Relaxed structures: ZrMn4In

In ZrMn4In, one Zr atom in 4 was replaced by Sc, Hf or W. All runs used one cell of 24 atoms, in which the atoms and the lattice relaxed.

ZrMn4In (F-43m), spin-polarized, relaxed in r2SCAN:
{"group": "F-43m", "cell": {"a": 7.471}, "sites": [["In", "4d", 0.25, 0.25, 0.75], ["Mn", "16e", 0.1267, 0.1267, 0.3733], ["Zr", "4a", 0, 0, 0]]}

ZrMn4In (F-43m), spin-polarized, relaxed in r2SCAN+rVV10:
{"group": "F-43m", "cell": {"a": 7.437}, "sites": [["In", "4d", 0.25, 0.25, 0.75], ["Mn", "16e", 0.1267, 0.1267, 0.3733], ["Zr", "4a", 0, 0, 0]]}

ZrMn4In (F-43m), spin-polarized, relaxed in HSE06:
{"group": "F-43m", "cell": {"a": 7.662}, "sites": [["In", "4d", 0.25, 0.25, 0.75], ["Mn", "16e", 0.1254, 0.1254, 0.3746], ["Zr", "4a", 0, 0, 0]]}

Sc substituting for Zr in ZrMn4In (F-43m), 1 in 4, spin-polarized, relaxed in r2SCAN:
{"group": "P-43m", "cell": {"a": 7.48}, "sites": [["In", "4e", 0.2485, 0.2485, 0.7515], ["Mn", "4e", 0.3739, 0.3739, 0.3739], ["Mn", "12i", 0.1282, 0.1282, 0.3758], ["Sc", "1a", 0, 0, 0], ["Zr", "3c", 0, 0.5, 0.5]]}

Sc substituting for Zr in ZrMn4In (F-43m), 1 in 4, spin-polarized, relaxed in PBEsol:
{"group": "P-43m", "cell": {"a": 6.86}, "sites": [["In", "4e", 0.2481, 0.2481, 0.7519], ["Mn", "4e", 0.3765, 0.3765, 0.3765], ["Mn", "12i", 0.1238, 0.1238, 0.3747], ["Sc", "1a", 0, 0, 0], ["Zr", "3c", 0, 0.5, 0.5]]}

Sc substituting for Zr in ZrMn4In (F-43m), 1 in 4, spin-polarized, relaxed in r2SCAN+rVV10:
{"group": "P-43m", "cell": {"a": 7.441}, "sites": [["In", "4e", 0.2484, 0.2484, 0.7516], ["Mn", "4e", 0.3739, 0.3739, 0.3739], ["Mn", "12i", 0.128, 0.128, 0.3757], ["Sc", "1a", 0, 0, 0], ["Zr", "3c", 0, 0.5, 0.5]]}

Sc substituting for Zr in ZrMn4In (F-43m), 1 in 4, spin-polarized, relaxed in HSE06:
{"group": "P-43m", "cell": {"a": 7.685}, "sites": [["In", "4e", 0.2502, 0.2502, 0.7498], ["Mn", "4e", 0.3753, 0.3753, 0.3753], ["Mn", "12i", 0.1283, 0.1283, 0.3779], ["Sc", "1a", 0, 0, 0], ["Zr", "3c", 0, 0.5, 0.5]]}

Hf substituting for Zr in ZrMn4In (F-43m), 1 in 4, spin-polarized, relaxed in r2SCAN:
{"group": "P-43m", "cell": {"a": 7.458}, "sites": [["Hf", "1a", 0, 0, 0], ["In", "4e", 0.2496, 0.2496, 0.7504], ["Mn", "4e", 0.373, 0.373, 0.373], ["Mn", "12i", 0.1259, 0.1259, 0.372], ["Zr", "3c", 0, 0.5, 0.5]]}

Hf substituting for Zr in ZrMn4In (F-43m), 1 in 4, spin-polarized, relaxed in PBEsol:
{"group": "P-43m", "cell": {"a": 6.865}, "sites": [["Hf", "1a", 0, 0, 0], ["In", "4e", 0.2501, 0.2501, 0.7499], ["Mn", "4e", 0.376, 0.376, 0.376], ["Mn", "12i", 0.1232, 0.1232, 0.3742], ["Zr", "3c", 0, 0.5, 0.5]]}

Hf substituting for Zr in ZrMn4In (F-43m), 1 in 4, spin-polarized, relaxed in r2SCAN+rVV10:
{"group": "P-43m", "cell": {"a": 7.423}, "sites": [["Hf", "1a", 0, 0, 0], ["In", "4e", 0.2496, 0.2496, 0.7504], ["Mn", "4e", 0.373, 0.373, 0.373], ["Mn", "12i", 0.1259, 0.1259, 0.372], ["Zr", "3c", 0, 0.5, 0.5]]}

Hf substituting for Zr in ZrMn4In (F-43m), 1 in 4, spin-polarized, relaxed in HSE06:
{"group": "P-43m", "cell": {"a": 7.652}, "sites": [["Hf", "1a", 0, 0, 0], ["In", "4e", 0.2496, 0.2496, 0.7504], ["Mn", "4e", 0.3744, 0.3744, 0.3744], ["Mn", "12i", 0.1249, 0.1249, 0.3737], ["Zr", "3c", 0, 0.5, 0.5]]}

W substituting for Zr in ZrMn4In (F-43m), 1 in 4, spin-polarized, relaxed in r2SCAN (doubtful):
{"group": "P-43m", "cell": {"a": 7.121}, "sites": [["In", "4e", 0.248, 0.248, 0.752], ["Mn", "4e", 0.3695, 0.3695, 0.3695], ["Mn", "12i", 0.1194, 0.1194, 0.3646], ["W", "1a", 0, 0, 0], ["Zr", "3c", 0, 0.5, 0.5]]}

W substituting for Zr in ZrMn4In (F-43m), 1 in 4, spin-polarized, relaxed in PBEsol:
{"group": "P-43m", "cell": {"a": 6.834}, "sites": [["In", "4e", 0.2502, 0.2502, 0.7498], ["Mn", "4e", 0.3753, 0.3753, 0.3753], ["Mn", "12i", 0.1208, 0.1208, 0.3697], ["W", "1a", 0, 0, 0], ["Zr", "3c", 0, 0.5, 0.5]]}

W substituting for Zr in ZrMn4In (F-43m), 1 in 4, spin-polarized, relaxed in r2SCAN+rVV10:
{"group": "P-43m", "cell": {"a": 7.082}, "sites": [["In", "4e", 0.2482, 0.2482, 0.7518], ["Mn", "4e", 0.3695, 0.3695, 0.3695], ["Mn", "12i", 0.1193, 0.1193, 0.3651], ["W", "1a", 0, 0, 0], ["Zr", "3c", 0, 0.5, 0.5]]}

W substituting for Zr in ZrMn4In (F-43m), 1 in 4, spin-polarized, relaxed in HSE06 (doubtful):
{"group": "P-43m", "cell": {"a": 7.619}, "sites": [["In", "4e", 0.2472, 0.2472, 0.7528], ["Mn", "4e", 0.3733, 0.3733, 0.3733], ["Mn", "12i", 0.1239, 0.1239, 0.3715], ["W", "1a", 0, 0, 0], ["Zr", "3c", 0, 0.5, 0.5]]}
